Relaxed crystal structures

Rb4AuInSn3 (Cc), relaxed in r2SCAN:
{"group": "Cc", "cell": {"a": 15.99, "b": 6.792, "c": 15.092, "beta": 119.42}, "sites": [["Au", "4a", 0, 0.7261, 0.25], ["In", "4a", 0.084, 0.3838, 0.2132], ["Sn", "4a", 0.9285, 0.3732, 0.2846], ["Sn", "4a", 0.0888, 0.0798, 0.3581], ["Sn", "4a", 0.9229, 0.0804, 0.1384], ["Rb", "4a", 0.1501, 0.8949, 0.1484], ["Rb", "4a", 0.8601, 0.8914, 0.3512], ["Rb", "4a", 0.1558, 0.5671, 0.4976], ["Rb", "4a", 0.8546, 0.569, 1.001]]}

Cs4AuInSn3 (Cc), relaxed in r2SCAN:
{"group": "Cc", "cell": {"a": 16.753, "b": 6.845, "c": 15.745, "beta": 119.65}, "sites": [["Au", "4a", 0, 0.7334, 0.25], ["In", "4a", 0.0807, 0.3912, 0.2156], ["Sn", "4a", 0.9315, 0.3806, 0.2819], ["Sn", "4a", 0.0845, 0.0876, 0.3536], ["Sn", "4a", 0.9268, 0.0879, 0.1427], ["Cs", "4a", 0.1516, 0.9028, 0.1491], ["Cs", "4a", 0.8593, 0.896, 0.3505], ["Cs", "4a", 0.157, 0.5714, 0.5002], ["Cs", "4a", 0.8523, 0.575, -0.0014]]}

Cs4LiInSn3 (Cc), relaxed in r2SCAN:
{"group": "Cc", "cell": {"a": 16.537, "b": 7.112, "c": 15.608, "beta": 119.22}, "sites": [["Li", "4a", 0, 0.737, 0.25], ["In", "4a", 0.0754, 0.3859, 0.2147], ["Sn", "4a", 0.9295, 0.3738, 0.2835], ["Sn", "4a", 0.0818, 0.0912, 0.3519], ["Sn", "4a", 0.9247, 0.091, 0.1443], ["Cs", "4a", 0.1509, 0.9067, 0.1443], ["Cs", "4a", 0.8549, 0.9, 0.353], ["Cs", "4a", 0.1557, 0.5632, 0.5024], ["Cs", "4a", 0.8473, 0.5682, 0.9956]]}

Cs3MgInSn3 (Pmn21), relaxed in r2SCAN:
{"group": "Pmn2_1", "cell": {"a": 7.732, "b": 6.767, "c": 14.16}, "sites": [["Mg", "2a", 0, 0.3057, 0.25], ["Sn", "4b", 0.2009, 0.9418, 0.2574], ["Sn", "2a", 0, 0.6742, 0.1386], ["In", "2a", 0, 0.6574, 0.3692], ["Cs", "2a", 0, 0.5595, 0.7568], ["Cs", "2a", 0, 0.1503, 0.5234], ["Cs", "2a", 0, 0.1655, -0.012]]}

Cs4NaInSn3 (Cc), relaxed in r2SCAN:
{"group": "Cc", "cell": {"a": 16.374, "b": 7.584, "c": 15.525, "beta": 118.75}, "sites": [["Na", "4a", 0, 0.7324, 0.25], ["In", "4a", 0.0758, 0.3725, 0.2115], ["Sn", "4a", 0.9279, 0.3582, 0.2865], ["Sn", "4a", 0.0839, 0.1024, 0.3527], ["Sn", "4a", 0.9235, 0.1017, 0.1435], ["Cs", "4a", 0.1511, 0.9142, 0.1414], ["Cs", "4a", 0.8539, 0.912, 0.357], ["Cs", "4a", 0.1575, 0.5482, 0.5048], ["Cs", "4a", 0.8452, 0.5526, 0.9927]]}

Cs4LiInSn3 (Cc), relaxed in r2SCAN:
{"group": "Cc", "cell": {"a": 16.26, "b": 7.111, "c": 15.568, "beta": 116.95}, "sites": [["Li", "4a", 0, 0.734, 0.25], ["Sn", "4a", 0.0757, 0.3791, 0.2201], ["Sn", "4a", 0.9309, 0.3795, 0.2891], ["In", "4a", 0.0812, 0.0844, 0.3572], ["Sn", "4a", 0.9239, 0.0962, 0.1489], ["Cs", "4a", 0.1548, 0.9065, 0.1496], ["Cs", "4a", 0.8512, 0.9002, 0.3574], ["Cs", "4a", 0.1538, 0.5612, 0.5038], ["Cs", "4a", 0.853, 0.5709, 1.0047]]}

Rb4LiInSn3 (Cc), relaxed in r2SCAN:
{"group": "Cc", "cell": {"a": 15.554, "b": 7.025, "c": 14.961, "beta": 116.77}, "sites": [["Li", "4a", 0, 0.7242, 0.25], ["Sn", "4a", 0.0793, 0.3708, 0.219], ["Sn", "4a", 0.929, 0.3708, 0.2931], ["In", "4a", 0.086, 0.0735, 0.3624], ["Sn", "4a", 0.9209, 0.085, 0.1464], ["Rb", "4a", 0.155, 0.902, 0.1504], ["Rb", "4a", 0.8532, 0.8966, 0.3594], ["Rb", "4a", 0.1528, 0.5551, 0.5026], ["Rb", "4a", 0.8547, 0.5605, 0.0077]]}

Cs4LiInSn3 (P1), relaxed in r2SCAN:
{"group": "P1", "cell": {"a": 8.86, "b": 8.938, "c": 6.944, "alpha": 66.78, "beta": 66.69, "gamma": 80.93}, "sites": [["Li", "1a", 0, 0, 0.5], ["In", "1a", 0.0917, 0.1732, 0.0142], ["Sn", "1a", 0.9106, 0.8388, 0.2634], ["Sn", "1a", 0.8393, 0.0952, 0.8872], ["Sn", "1a", 0.1682, 0.9205, 0.8116], ["Cs", "1a", 0.1468, 0.4178, 0.346], ["Cs", "1a", 0.8564, 0.6029, 0.8975], ["Cs", "1a", 0.5974, 0.1591, 0.4926], ["Cs", "1a", 0.4123, 0.8608, 0.2348]]}

Cs4LiInSn3 (P-1), relaxed in r2SCAN:
{"group": "P-1", "cell": {"a": 9.046, "b": 7.114, "c": 15.612, "alpha": 90.59, "beta": 116.73, "gamma": 66.11}, "sites": [["Li", "2i", 0.993, 0.7395, 0.2507], ["In", "2i", 0.1471, 0.3084, 0.2168], ["Sn", "2i", 0.8554, 0.4481, 0.2858], ["Sn", "2i", 0.1581, 0.0103, 0.353], ["Sn", "2i", 0.8439, 0.1692, 0.1456], ["Cs", "2i", 0.2993, 0.7526, 0.1465], ["Cs", "2i", 0.7072, 0.05, 0.3553], ["Cs", "2i", 0.3109, 0.4086, 0.5037], ["Cs", "2i", 0.695, 0.7199, 0.9977]]}
